Relaxed surfaces of OsLu17Al6O36 (P1)

Miller indices refer to the conventional cell with roughly a = 9.1 Å, b = 9.1 Å, c = 10.4 Å, alpha = 90.0°, beta = 90.0°, gamma = 120.0°. A slab's termination, or an adsorbate's site, needn't be the most stable one. Unless it was free, the lattice is the bulk crystal's, which may come from another functional.

A (001) slab (6 Al, 17 Lu, 36 O and 1 Os atoms, net moment 1.2 μB), relaxed in r2SCAN with the first 20 atoms held:
60
Lattice="9.0272 0 0 -4.4957 7.8309 0 0 0 24.9237" pbc="T T F"
O 0.866 6.576 10.977
O 0.573 3.697 11.08
O -1.752 5.435 11.109
O 3.473 1.454 11.526
O 3.857 4.092 11.497
O 5.953 2.451 11.561
Lu -0.912 2.134 11.716
Lu 3.005 6.116 11.662
Lu -2.355 7.533 11.717
Al -0.093 5.236 12.076
Lu 5.252 0.538 12.43
Lu 2.203 2.979 12.48
Lu 5.822 4.425 12.506
O 7.408 0.245 12.661
O 0.856 1.247 12.682
O 4.991 6.448 12.659
O -1.084 3.917 13.133
O 1.571 5.071 13.081
O -0.709 6.796 13.085
Al 8.926 0.03 13.827
O 6.732 0.098 7.546
O 0.968 1.378 7.733
O 5.205 6.336 7.806
O -1.099 3.839 8.042
Lu 2.949 0.891 8.348
O -0.522 6.866 8.294
Lu 6.752 2.12 8.37
Lu 3.74 4.964 8.434
O 1.646 5.18 8.455
Al 0.144 0.051 8.72
Lu 0.754 3.266 8.893
Lu -2.094 5.494 8.898
Os 1.316 7.057 8.95
O 3.005 2.891 9.13
O 5.438 3.814 9.213
O 5.026 1.195 9.314
O -0.707 1.536 9.673
O 3.432 6.741 9.675
O -2.821 7.702 9.728
Al 4.459 2.66 10.339
O 5.08 1.043 14.52
O 2.713 2.89 14.553
O 5.472 4.035 14.578
O -3.092 7.625 15.046
O -0.644 1.454 15.051
O 3.479 6.686 15.053
Lu -1.478 3.458 15.208
Lu 2.161 4.964 15.183
Lu -0.938 7.359 15.173
Al 4.415 2.659 15.741
Lu 6.59 0.481 15.87
Lu 1.451 1.837 15.875
Lu 5.206 5.636 15.918
O 0.501 3.812 16.291
O -1.63 5.477 16.298
O 0.872 6.492 16.282
O 3.381 1.282 16.485
O 6.109 2.421 16.504
O 3.754 4.24 16.513
Al -0.082 5.263 17.208

A (1-10) slab (12 Al, 34 Lu, 72 O and 2 Os atoms, net moment 2.6 μB), relaxed in r2SCAN with the first 60 atoms held:
120
Lattice="9.0272 0 0 -0.0828 10.3948 0 0 0 31.4314" pbc="T T F"
Al 8.967 6.928 11.932
Al 9.004 1.727 11.952
O 1.421 8.104 12.137
O 1.628 2.741 12.183
Lu 2.175 4.835 12.351
Lu 3.583 8.258 12.455
Lu 5.892 2.101 12.802
O 3.847 6.178 13.009
O 3.908 1.143 13.141
O 7.969 8.066 13.134
O 7.998 2.728 13.301
O 5.491 4.163 13.251
O 5.352 9.221 13.345
O 0.574 5.85 13.404
O 0.609 0.671 13.493
Lu 7.66 4.819 13.741
Lu 0.721 8.966 14.053
Lu 2.224 2.075 14.242
O 2.876 9.197 14.347
O 2.75 4.155 14.445
Al 4.493 5.179 14.553
Al 4.394 10.362 14.566
O 6.001 1.118 14.782
O 6.153 6.17 14.784
Lu 6.636 8.251 14.886
Lu 8.165 1.296 15.073
Os 1.384 5.505 15.451
O 8.282 9.616 15.629
O 8.503 4.639 15.747
O 3.535 1.123 15.77
O 3.433 6.172 15.791
O 0.83 7.507 15.842
O 0.898 2.242 15.98
O 4.955 9.189 15.974
O 5.134 4.174 16.108
Lu 2.969 8.191 16.303
Lu 5.306 2.098 16.656
O 7.475 2.31 16.943
Lu 6.778 5.55 16.872
O 7.239 7.635 16.983
Al -0.022 3.435 17.158
Al 8.899 8.602 17.185
O 1.494 4.622 17.337
O 1.536 9.606 17.354
Lu 2.196 1.297 17.496
Lu 3.631 4.798 17.635
Lu 5.786 9.029 17.997
O 3.818 2.725 18.228
O 3.821 8.019 18.327
O 5.493 0.709 18.439
O 8.043 4.581 18.396
O 7.908 9.654 18.507
O 0.556 2.309 18.599
O 5.407 5.737 18.578
O 0.538 7.6 18.72
Lu 7.595 1.341 18.943
Lu 0.782 5.532 19.28
Lu 2.167 8.998 19.443
O 2.815 0.681 19.562
O 2.959 5.704 19.57
O 4.039 4.75 8.025
O 5.298 7.667 8.028
O 8.057 1.254 8.105
O 0.456 8.924 8.149
Os 5.57 5.843 8.247
O 7.429 6.228 8.358
O 0.762 4.221 8.48
Lu 7.586 8.415 8.463
Lu 0.778 2.1 8.8
Lu 2.271 5.626 9.025
O 3.019 2.275 9.121
O 2.937 7.613 9.279
O 6.02 4.228 9.402
Al 4.288 3.457 9.477
O 6.027 9.652 9.547
Al 4.491 8.501 9.565
Lu 6.789 1.363 9.662
Lu 8.242 4.766 9.801
Lu 1.329 8.964 9.999
O 8.406 2.732 10.47
O 8.324 8.074 10.502
O 1.01 0.681 10.6
O 3.504 4.656 10.6
O 5.052 2.299 10.742
O 3.492 9.654 10.661
O 0.921 5.809 10.766
O 5.171 7.62 11.027
Lu 3.057 1.29 11.067
Lu 5.334 5.544 11.438
Lu 6.746 9.064 11.619
O 7.35 0.738 11.735
O 7.491 5.695 11.746
Al 4.463 1.699 19.775
Al 4.438 6.871 19.768
O 5.92 8.053 19.997
O 6.086 2.736 20.117
Lu 6.642 4.825 20.227
Lu 8.056 8.243 20.266
Lu 1.388 2.062 20.638
O 8.353 6.194 20.847
O 8.383 1.171 21.023
O 1.091 4.147 20.961
O 3.432 7.971 20.981
O 3.446 2.701 21.163
O 5.004 5.763 21.225
O 0.865 9.046 21.228
O 5.052 0.577 21.251
Lu 3.165 4.794 21.537
Lu 5.307 9.011 21.877
Al 0.071 5.106 22.074
Lu 6.656 2.194 22.17
O 7.687 4.075 22.247
O 7.44 9.328 22.157
Al -0.06 10.314 22.171
O 1.432 0.966 22.576
O 1.532 5.977 22.727
Lu 2.156 8.092 22.675
Lu 3.64 1.091 22.87
O 3.734 9.348 23.31
O 5.195 2.17 23.593

A (101) slab (12 Al, 34 Lu, 72 O and 2 Os atoms, net moment 2 μB), relaxed in r2SCAN with the first 46 atoms held:
120
Lattice="9.0475 0 0 4.516 13.0579 0 0 0 26.9945" pbc="T T F"
O 10.031 9.592 11.137
Al 4.497 3.604 11.288
Al 9.057 7.946 11.321
Al 4.525 12.32 11.31
O 3.555 1.952 11.531
O 8.097 6.313 11.618
Lu 5.336 0.651 11.687
Lu 9.87 4.978 11.694
O 12.612 10.686 11.687
O 7.52 0.331 11.792
O 2.986 4.657 11.82
O 7.508 8.992 11.847
Lu 5.275 9.355 11.755
O 8.39 3.542 12.577
O 3.749 7.883 12.579
O 8.338 12.272 12.571
Lu 2.22 0.781 12.818
Lu 6.739 5.094 12.845
Os 11.246 9.372 12.856
O 5.076 3.658 13.121
O 5.093 12.42 13.123
O 9.665 8.044 13.155
O 10.636 11.141 13.84
O 5.522 0.653 13.943
Lu 12.134 12.899 13.929
O 1.656 2.5 13.989
Lu 3.109 4.24 13.984
O 10.053 5.047 13.967
O 6.155 6.812 13.994
Lu 7.63 8.559 13.993
O 5.547 9.352 13.981
Al 9.032 3.42 14.422
Al 4.531 7.753 14.442
Al 8.996 12.112 14.379
O 8.012 1.784 14.838
Lu 5.909 2.579 14.835
O 11.98 8.729 14.807
O 7.998 10.504 14.849
Lu 5.901 11.314 14.833
O 2.843 0.015 14.862
O 7.363 4.34 14.875
O 3.503 6.149 14.9
Lu 10.479 6.976 14.853
O 3.947 3.187 15.721
O 8.47 7.469 15.712
O 12.959 11.865 15.672
O 1.54 2.954 7.749
Lu 2.882 4.612 7.74
Lu 7.389 0.199 7.818
O 6.107 7.314 7.837
Lu 7.473 8.925 7.778
O 10.596 11.623 7.84
O 5.518 9.796 7.917
O 5.505 1.057 8.023
O 10.026 5.437 7.984
Al 9.132 3.835 8.446
O 2.935 0.213 8.527
Al 4.626 8.203 8.472
Al 9.107 12.479 8.479
O 8.039 2.105 8.616
O 7.479 4.593 8.624
O 3.517 6.493 8.597
Lu 5.992 3.017 8.716
Lu 10.512 7.39 8.666
O 12.023 8.967 8.705
O 8.04 10.803 8.709
Lu 6.002 11.668 8.757
O 3.918 3.552 9.304
O 8.47 7.937 9.408
O 12.971 12.227 9.368
Lu 2.328 1.981 9.565
Lu 6.856 6.366 9.656
Lu 11.373 10.685 9.759
O 9.756 3.559 10.13
O 5.214 7.935 10.176
O 9.719 12.263 10.173
O 10.541 6.885 10.731
O 6.041 2.555 10.752
O 6.025 11.226 10.792
O 0.969 0.838 10.917
Lu 8.241 2.179 10.933
Lu 3.678 6.539 10.919
O 5.467 5.199 10.952
Lu 8.225 10.852 11.014
Lu 6.81 6.119 16.015
Lu 11.335 10.415 15.95
Lu 2.281 1.741 16.067
O 9.702 11.97 16.143
O 9.687 3.314 16.296
O 5.171 7.66 16.252
O 5.966 2.083 16.917
O 10.576 6.428 16.919
O 6.047 10.866 16.927
Lu 8.165 1.835 17.148
Lu 8.193 10.456 17.114
Lu 3.699 6.204 17.223
O 10.014 9.186 17.246
O 0.935 0.564 17.329
O 5.532 4.909 17.335
Al 4.442 3.183 17.593
Al 8.971 7.564 17.663
Al 4.36 11.901 17.68
Lu 5.377 0.182 17.792
O 8.023 5.741 17.826
O 12.52 10.252 17.77
O 3.562 1.556 17.902
Lu 5.384 9.023 17.916
Lu 10.03 4.665 17.959
O 7.472 8.582 17.955
O 11.982 13.032 17.996
O 3.047 4.287 18.055
Os 6.919 4.279 18.632
O 3.877 7.677 18.741
O 8.447 11.891 18.688
O 8.491 3.34 18.939
Lu 11.235 8.826 19.008
Lu 6.721 13.023 18.969
O 5.523 3.338 19.242
O 9.838 7.375 19.212
O 5.224 11.724 19.267

A (-111) slab (12 Al, 34 Lu, 72 O and 2 Os atoms, net moment 5.5 μB), relaxed in r2SCAN with the first 45 atoms held:
120
Lattice="9.0272 0 0 4.4129 12.9927 0 0 0 27.022" pbc="T T F"
O 5.087 4.299 11.299
O 9.602 8.692 11.285
O 4.955 12.905 11.323
O 0.997 2.926 12.136
O 6.15 1.076 12.173
Lu 3.099 3.733 12.158
O 10.656 5.474 12.185
O 5.491 7.253 12.179
Lu 7.66 8.071 12.176
O 6.153 9.778 12.194
O 9.857 11.483 12.231
Lu 11.996 12.307 12.188
Al 4.486 0.173 12.644
Al 9.004 4.526 12.611
Al 4.493 8.849 12.607
Lu 1.373 1.004 13.034
O 7.347 3.58 13.049
O 12.46 10.387 12.996
O 3.495 1.81 13.064
Lu 5.892 5.337 13.064
O 7.998 6.138 13.084
O 2.75 7.966 13.137
Os 10.411 9.65 13.126
O 7.239 12.272 13.065
O 8.435 0.397 13.906
O 3.908 4.776 13.912
O 8.503 9.137 13.885
Lu 6.782 1.85 14.206
Lu 2.224 6.184 14.229
Lu 6.778 10.542 14.233
O 5.152 0.299 14.473
O 9.636 4.612 14.477
O 5.134 8.984 14.453
O 1.504 1.432 15.181
O 6.001 5.746 15.237
O 10.521 10.082 15.164
Lu 3.666 1.746 15.342
Lu 3.631 10.402 15.295
Lu 8.165 6.063 15.362
O 5.434 3.051 15.471
O 9.925 7.365 15.516
O 5.407 11.72 15.482
Al 9.05 0.369 15.726
Al 9.005 9.027 15.736
Al 4.477 4.697 15.758
O 3.709 4.188 7.72
O 8.104 8.469 7.666
O 12.624 12.767 7.767
Lu 6.678 9.87 7.941
Lu 6.781 1.172 7.988
Lu 2.264 5.548 7.983
O 5.084 0.007 8.274
O 9.597 4.373 8.263
O 5.014 8.681 8.268
O 10.48 9.712 8.901
O 1.548 1.031 9.021
O 6.033 5.396 8.986
Lu 8.113 5.724 9.124
Lu 3.537 10.05 9.122
Lu 3.63 1.38 9.157
O 5.486 2.639 9.188
O 9.965 7.011 9.189
Al 9.024 8.637 9.184
O 5.388 11.294 9.201
Al 4.58 4.303 9.292
Al 4.489 12.957 9.324
O 7.939 10.288 9.64
O 8.041 1.631 9.69
O 3.493 5.994 9.706
Lu 9.848 2.921 9.817
Lu 5.319 7.249 9.837
Lu 9.746 11.535 9.811
O 2.976 3.241 10.093
O 7.5 7.579 10.122
O 11.869 11.851 10.145
O 3.874 0.046 10.828
O 8.343 4.42 10.805
O 3.81 8.732 10.822
Lu 6.633 11.509 10.945
Lu 6.714 2.844 10.956
Lu 11.196 7.216 10.954
O 8.052 1.932 16.118
Lu 9.815 3.258 16.078
O 3.514 6.265 16.148
Lu 5.275 7.62 16.089
O 8.045 10.625 16.102
Lu 9.803 11.963 16.099
O 2.978 3.636 16.321
O 7.461 8.013 16.258
O 11.973 12.274 16.356
O 3.934 0.358 16.926
O 8.335 4.66 16.943
O 3.742 9.013 16.887
Lu 6.697 3.112 17.445
Lu 11.171 7.415 17.449
Lu 6.642 11.775 17.373
O 0.594 0.298 17.714
O 9.605 9.012 17.65
O 5.071 4.636 17.795
Lu 7.514 8.536 18.324
O 10.036 3.077 18.362
Lu 3.006 4.079 18.356
O 5.47 7.592 18.421
O 5.988 10.067 18.399
Lu 12.028 12.786 18.423
O 6.12 1.395 18.542
O 10.553 5.629 18.534
O 9.937 11.916 18.498
Al 4.518 0.563 18.635
Al 8.863 5.019 18.627
Al 4.344 9.286 18.589
Os 1.807 1.363 18.881
O 7.99 6.594 19.03
O 12.473 10.854 19.134
O 7.333 12.79 19.224
O 3.538 2.201 19.272
O 7.453 4.117 19.302
Lu 6.099 5.745 19.307
O 2.903 8.364 19.261
Lu 10.545 9.988 19.318
